Relaxed structures from a DFT study of these cases:
- Ag (Fm-3m)
- pseudomorphic Ag on Al(110)

They can include metastable forms and reference structures, such as a clean host or a free molecule. Learned potentials proposed many of the starting structures, and made any amorphous part.

A clean slab (Al11), relaxed in r2SCAN+rVV10 with the first 3 atoms held:
11
Lattice="2.821 0 0 0 3.9895 0 0 0 36.1" pbc="T T F"
Al 0 0 2
Al 1.411 1.995 3.411
Al 0 0 4.821
Al 1.411 1.995 6.217
Al 0 0 7.633
Al 1.411 1.995 9.058
Al 0 0 10.475
Al 1.411 1.995 11.904
Al 0 0 13.277
Al 1.411 1.995 14.739
Al 0 0 16.048

Whole layers (AgAl11), relaxed in r2SCAN+rVV10 with the first 3 atoms held:
12
Lattice="2.821 0 0 0 3.9895 0 0 0 36.1" pbc="T T F"
Al 0 0 2
Al 1.411 1.995 3.411
Al 0 0 4.821
Al 1.411 1.995 6.217
Al 0 0 7.648
Al 1.411 1.995 9.076
Al 0 0 10.502
Al 1.411 1.995 11.895
Al 0 0 13.334
Al 1.411 1.995 14.683
Al 0 0 16.235
Ag 1.411 1.995 17.403

A clean slab (Al11), relaxed in PBEsol with the first 3 atoms held:
11
Lattice="2.8386 0 0 0 4.0143 0 0 0 36.3245" pbc="T T F"
Al 0 0 2.012
Al 1.419 2.007 3.432
Al 0 0 4.851
Al 1.419 2.007 6.253
Al 0 0 7.673
Al 1.419 2.007 9.102
Al 0 0 10.521
Al 1.419 2.007 11.956
Al 0 0 13.333
Al 1.419 2.007 14.809
Al 0 0 16.112

Whole layers (AgAl11), relaxed in PBEsol with the first 3 atoms held:
12
Lattice="2.8386 0 0 0 4.0143 0 0 0 36.3245" pbc="T T F"
Al 0 0 2.012
Al 1.419 2.007 3.432
Al 0 0 4.851
Al 1.419 2.007 6.255
Al 0 0 7.691
Al 1.419 2.007 9.125
Al 0 0 10.558
Al 1.419 2.007 11.951
Al 0 0 13.409
Al 1.419 2.007 14.748
Al 0 0 16.344
Ag 1.419 2.007 17.434

A clean slab (Al11), relaxed in rev-vdW-DF2 with the first 3 atoms held:
11
Lattice="2.8594 0 0 0 4.0438 0 0 0 36.5913" pbc="T T F"
Al 0 0 2.027
Al 1.43 2.022 3.457
Al 0 0 4.887
Al 1.43 2.022 6.295
Al 0 0 7.724
Al 1.43 2.022 9.164
Al 0 0 10.592
Al 1.43 2.022 12.037
Al 0 0 13.419
Al 1.43 2.022 14.907
Al 0 0 16.231

Whole layers (AgAl11), relaxed in rev-vdW-DF2 with the first 3 atoms held:
12
Lattice="2.8594 0 0 0 4.0438 0 0 0 36.5913" pbc="T T F"
Al 0 0 2.027
Al 1.43 2.022 3.457
Al 0 0 4.887
Al 1.43 2.022 6.3
Al 0 0 7.746
Al 1.43 2.022 9.19
Al 0 0 10.635
Al 1.43 2.022 12.033
Al 0 0 13.503
Al 1.43 2.022 14.849
Al 0 0 16.458
Ag 1.43 2.022 17.585

A clean slab (Al11), relaxed in RPBE with the first 3 atoms held:
11
Lattice="2.8748 0 0 0 4.0656 0 0 0 36.7888" pbc="T T F"
Al 0 0 2.038
Al 1.437 2.033 3.476
Al 0 0 4.913
Al 1.437 2.033 6.33
Al 0 0 7.768
Al 1.437 2.033 9.215
Al 0 0 10.65
Al 1.437 2.033 12.103
Al 0 0 13.494
Al 1.437 2.033 14.992
Al 0 0 16.306

Whole layers (AgAl11), relaxed in RPBE with the first 3 atoms held:
12
Lattice="2.8748 0 0 0 4.0656 0 0 0 36.7888" pbc="T T F"
Al 0 0 2.038
Al 1.437 2.033 3.476
Al 0 0 4.913
Al 1.437 2.033 6.335
Al 0 0 7.788
Al 1.437 2.033 9.241
Al 0 0 10.691
Al 1.437 2.033 12.106
Al 0 0 13.571
Al 1.437 2.033 14.944
Al 0 0 16.521
Ag 1.437 2.033 17.747

Whole layers (Ag2Al11), relaxed in PBEsol with the first 3 atoms held:
13
Lattice="2.8386 0 0 0 4.0143 0 0 0 36.3245" pbc="T T F"
Al 0 0 2.012
Al 1.419 2.007 3.432
Al 0 0 4.851
Al 1.419 2.007 6.255
Al 0 0 7.688
Al 1.419 2.007 9.109
Al 0 0 10.529
Al 1.419 2.007 11.939
Al 0 0 13.378
Al 1.419 2.007 14.759
Al 0 0 16.213
Ag 1.419 2.007 17.523
Ag 0 0 18.908

Whole layers (Ag2Al11), relaxed in rev-vdW-DF2 with the first 3 atoms held:
13
Lattice="2.8594 0 0 0 4.0438 0 0 0 36.5913" pbc="T T F"
Al 0 0 2.027
Al 1.43 2.022 3.457
Al 0 0 4.887
Al 1.43 2.022 6.298
Al 0 0 7.74
Al 1.43 2.022 9.171
Al 0 0 10.6
Al 1.43 2.022 12.018
Al 0 0 13.465
Al 1.43 2.022 14.853
Al 0 0 16.316
Ag 1.43 2.022 17.651
Ag 0 0 19.084

Whole layers (Ag2Al11), relaxed in RPBE with the first 3 atoms held:
13
Lattice="2.8748 0 0 0 4.0656 0 0 0 36.7888" pbc="T T F"
Al 0 0 2.038
Al 1.437 2.033 3.476
Al 0 0 4.913
Al 1.437 2.033 6.333
Al 0 0 7.783
Al 1.437 2.033 9.223
Al 0 0 10.661
Al 1.437 2.033 12.089
Al 0 0 13.542
Al 1.437 2.033 14.943
Al 0 0 16.413
Ag 1.437 2.033 17.786
Ag 0 0 19.299

Whole layers (Ag2Al11), relaxed in r2SCAN+rVV10 with the first 3 atoms held:
13
Lattice="2.821 0 0 0 3.9895 0 0 0 36.1" pbc="T T F"
Al 0 0 2
Al 1.411 1.995 3.411
Al 0 0 4.821
Al 1.411 1.995 6.217
Al 0 0 7.646
Al 1.411 1.995 9.063
Al 0 0 10.479
Al 1.411 1.995 11.887
Al 0 0 13.313
Al 1.411 1.995 14.697
Al 0 0 16.135
Ag 1.411 1.995 17.486
Ag 0 0 18.913

Whole layers (Ag2Al11), relaxed in r2SCAN+rVV10 with the first 3 atoms held:
13
Lattice="2.821 0 0 0 3.9895 0 0 0 36.1" pbc="T T F"
Al 0 0 2
Al 1.411 1.995 3.411
Al 0 0 4.821
Al 1.411 1.995 6.218
Al 0 0 7.646
Al 1.411 1.995 9.063
Al 0 0 10.484
Al 1.411 1.995 11.887
Al 0 0 13.324
Al 1.411 1.995 14.681
Al 0 0 16.173
Ag 1.411 1.995 17.405
Ag 1.411 0 19.219

Whole layers (Ag2Al11), relaxed in r2SCAN+rVV10 with the first 3 atoms held:
13
Lattice="2.821 0 0 0 3.9895 0 0 0 36.1" pbc="T T F"
Al 0 0 2
Al 1.411 1.995 3.411
Al 0 0 4.821
Al 1.411 1.995 6.219
Al 0 0 7.644
Al 1.411 1.995 9.069
Al 0 0 10.472
Al 1.411 1.995 11.904
Al 0 0 13.285
Al 1.411 1.995 14.771
Al 0 0 16.068
Ag 0 1.995 17.732
Ag 1.411 0 19.008

Whole layers (Ag2Al11), relaxed in r2SCAN+rVV10 with the first 3 atoms held:
13
Lattice="2.821 0 0 0 3.9895 0 0 0 36.1" pbc="T T F"
Al 0 0 2
Al 1.411 1.995 3.411
Al 0 0 4.821
Al 1.411 1.995 6.219
Al 0 0 7.644
Al 1.411 1.995 9.069
Al 0 0 10.478
Al 1.411 1.995 11.907
Al 0 0 13.292
Al 1.411 1.995 14.769
Al 0 0 16.076
Ag 0 1.995 17.739
Ag 0 0 19.527

Whole layers (Ag3Al11), relaxed in PBEsol with the first 3 atoms held:
14
Lattice="2.8386 0 0 0 4.0143 0 0 0 36.3245" pbc="T T F"
Al 0 0 2.012
Al 1.419 2.007 3.432
Al 0 0 4.851
Al 1.419 2.007 6.26
Al 0 0 7.697
Al 1.42 2.007 9.127
Al 0.001 0 10.554
Al 1.42 2.007 11.957
Al 0.001 0 13.414
Al 1.421 2.007 14.785
Al 0.002 0 16.289
Ag 1.421 2.007 17.513
Ag 0.002 0 19.076
Ag 1.421 2.007 20.4

Whole layers (Ag3Al11), relaxed in rev-vdW-DF2 with the first 3 atoms held:
14
Lattice="2.8594 0 0 0 4.0438 0 0 0 36.5913" pbc="T T F"
Al 0 0 2.027
Al 1.43 2.022 3.457
Al 0 0 4.887
Al 1.43 2.022 6.303
Al 0 0 7.749
Al 1.43 2.022 9.189
Al 0 4.043 10.625
Al 1.43 2.021 12.034
Al 0 4.043 13.501
Al 1.43 2.021 14.879
Al 0 4.043 16.392
Ag 1.43 2.021 17.643
Ag 0 4.042 19.233
Ag 1.43 2.021 20.609

Whole layers (Ag3Al11), relaxed in RPBE with the first 3 atoms held:
14
Lattice="2.8748 0 0 0 4.0656 0 0 0 36.7888" pbc="T T F"
Al 0 0 2.038
Al 1.437 2.033 3.476
Al 0 0 4.913
Al 1.437 2.033 6.339
Al 0 0 7.792
Al 1.437 2.033 9.241
Al 0 0 10.684
Al 1.437 2.033 12.106
Al 0 0 13.575
Al 1.437 2.033 14.97
Al 0 0 16.483
Ag 1.437 2.033 17.787
Ag 0 0 19.442
Ag 1.437 2.033 20.913

Whole layers (Ag3Al11), relaxed in r2SCAN+rVV10 with the first 3 atoms held:
14
Lattice="2.821 0 0 0 3.9895 0 0 0 36.1" pbc="T T F"
Al 0 0 2
Al 1.411 1.995 3.411
Al 0 0 4.821
Al 1.411 1.995 6.221
Al 0 0.002 7.652
Al 1.411 1.997 9.076
Al 0 0.003 10.493
Al 1.411 1.999 11.895
Al 0 0.005 13.331
Al 1.411 2.001 14.711
Al 0 0.007 16.182
Ag 1.411 2.003 17.482
Ag 0 0.009 18.971
Ag 0 2.004 20.757

Whole layers (Ag3Al11), relaxed in r2SCAN+rVV10 with the first 3 atoms held:
14
Lattice="2.821 0 0 0 3.9895 0 0 0 36.1" pbc="T T F"
Al 0 0 2
Al 1.411 1.995 3.411
Al 0 0 4.821
Al 1.411 1.994 6.221
Al 0 3.987 7.653
Al 1.411 1.992 9.076
Al 0 3.985 10.497
Al 1.411 1.989 11.894
Al 0 3.983 13.342
Al 1.411 1.987 14.698
Al 0 3.98 16.21
Ag 1.411 1.985 17.42
Ag 1.411 3.979 19.3
Ag 0 1.984 20.578

Whole layers (Ag3Al11), relaxed in r2SCAN+rVV10 with the first 3 atoms held:
14
Lattice="2.821 0 0 0 3.9895 0 0 0 36.1" pbc="T T F"
Al 0 0 2
Al 1.411 1.995 3.411
Al 0 0 4.821
Al 1.411 1.995 6.22
Al 0 0 7.651
Al 1.411 1.995 9.072
Al 0 0 10.491
Al 1.411 1.995 11.887
Al 0 0 13.336
Al 1.411 1.995 14.689
Al 0 0 16.21
Ag 1.411 1.995 17.402
Ag 1.411 0 19.256
Ag 1.411 1.995 21.032

Whole layers (Ag3Al11), relaxed in r2SCAN+rVV10 with the first 3 atoms held:
14
Lattice="2.821 0 0 0 3.9895 0 0 0 36.1" pbc="T T F"
Al 0 0 2
Al 1.411 1.995 3.411
Al 0 0 4.821
Al 1.411 1.995 6.223
Al 0 0 7.651
Al 1.411 1.995 9.082
Al 0 0 10.489
Al 1.411 1.995 11.917
Al 0 0 13.303
Al 1.411 1.994 14.794
Al 0 0 16.099
Ag 0 1.994 17.746
Ag 1.411 0 19.222
Ag 0 1.994 20.625

Whole layers (Ag3Al11), relaxed in r2SCAN+rVV10 with the first 3 atoms held:
14
Lattice="2.821 0 0 0 3.9895 0 0 0 36.1" pbc="T T F"
Al 0 0 2
Al 1.411 1.995 3.411
Al 0 0 4.821
Al 1.411 1.995 6.221
Al 0 0 7.648
Al 1.411 1.995 9.078
Al 0 0 10.483
Al 1.411 1.995 11.909
Al 0 0 13.293
Al 1.411 1.995 14.783
Al 0 0 16.094
Ag 0 1.995 17.744
Ag 1.411 0 19.056
Ag 1.411 1.994 20.842

Whole layers (Ag3Al11), relaxed in r2SCAN+rVV10 with the first 3 atoms held:
14
Lattice="2.821 0 0 0 3.9895 0 0 0 36.1" pbc="T T F"
Al 0 0 2
Al 1.411 1.995 3.411
Al 0 0 4.821
Al 1.411 1.995 6.22
Al 0 0 7.646
Al 1.411 1.995 9.072
Al 0 0 10.478
Al 1.411 1.994 11.901
Al 0 0 13.29
Al 1.411 1.994 14.773
Al 0 0 16.08
Ag 0 1.994 17.728
Ag 0 3.989 19.561
Ag 1.411 1.994 20.827

Whole layers (Ag3Al11), relaxed in r2SCAN+rVV10 with the first 3 atoms held:
14
Lattice="2.821 0 0 0 3.9895 0 0 0 36.1" pbc="T T F"
Al 0 0 2
Al 1.411 1.995 3.411
Al 0 0 4.821
Al 1.411 1.995 6.219
Al 0 0 7.644
Al 1.411 1.995 9.069
Al 0 0 10.473
Al 1.411 1.995 11.895
Al 0 0 13.284
Al 1.411 1.995 14.767
Al 0 0 16.071
Ag 0 1.995 17.707
Ag 0 0 19.516
Ag 0 1.995 21.284

Whole layers (Ag3Al11), relaxed in r2SCAN+rVV10 with the first 3 atoms held:
14
Lattice="2.821 0 0 0 3.9895 0 0 0 36.1" pbc="T T F"
Al 0 0 2
Al 1.411 1.995 3.411
Al 0 0 4.821
Al 1.415 1.994 6.222
Al 0.009 3.989 7.653
Al 1.423 1.994 9.078
Al 0.017 3.988 10.498
Al 1.431 1.993 11.899
Al 0.024 3.988 13.339
Al 1.437 1.993 14.713
Al 0.03 3.987 16.192
Ag 1.444 1.992 17.471
Ag 0.037 3.987 19.052
Ag 1.448 1.992 20.432

Whole layers (AgAl11), relaxed in r2SCAN+rVV10 with the first 3 atoms held:
12
Lattice="2.821 0 0 0 3.9895 0 0 0 36.1" pbc="T T F"
Al 0 0 2
Al 1.411 1.995 3.411
Al 0 0 4.821
Al 1.411 1.995 6.224
Al 0 0 7.653
Al 1.411 1.995 9.087
Al 0 0 10.5
Al 1.411 1.995 11.909
Al 0 0 13.31
Al 1.411 1.995 14.739
Ag 0 0 16.267
Al 1.411 1.995 17.579

Whole layers (AgAl11), relaxed in PBEsol with the first 3 atoms held:
12
Lattice="2.8386 0 0 0 4.0143 0 0 0 36.3245" pbc="T T F"
Al 0 0 2.012
Al 1.419 2.007 3.432
Al 0 0 4.851
Al 1.419 2.007 6.265
Al 0 0 7.697
Al 1.419 2.007 9.141
Al 0 0 10.558
Al 1.419 2.007 11.978
Al 0 0 13.386
Al 1.419 2.007 14.819
Ag 0 0 16.335
Al 1.419 2.007 17.631

Whole layers (AgAl11), relaxed in rev-vdW-DF2 with the first 3 atoms held:
12
Lattice="2.8594 0 0 0 4.0438 0 0 0 36.5913" pbc="T T F"
Al 0 0 2.027
Al 1.43 2.022 3.457
Al 0 0 4.887
Al 1.43 2.022 6.311
Al 0 0 7.75
Al 1.43 2.022 9.207
Al 0 0 10.631
Al 1.43 2.022 12.06
Al 0 0 13.478
Al 1.43 2.022 14.926
Ag 0 0 16.462
Al 1.43 2.022 17.799

Whole layers (AgAl11), relaxed in RPBE with the first 3 atoms held:
12
Lattice="2.8748 0 0 0 4.0656 0 0 0 36.7888" pbc="T T F"
Al 0 0 2.038
Al 1.437 2.033 3.476
Al 0 0 4.913
Al 1.437 2.033 6.345
Al 0 0 7.793
Al 1.437 2.033 9.256
Al 0 0 10.69
Al 1.437 2.033 12.125
Al 0 0 13.555
Al 1.437 2.033 15.009
Ag 0 0 16.594
Al 1.437 2.033 17.915
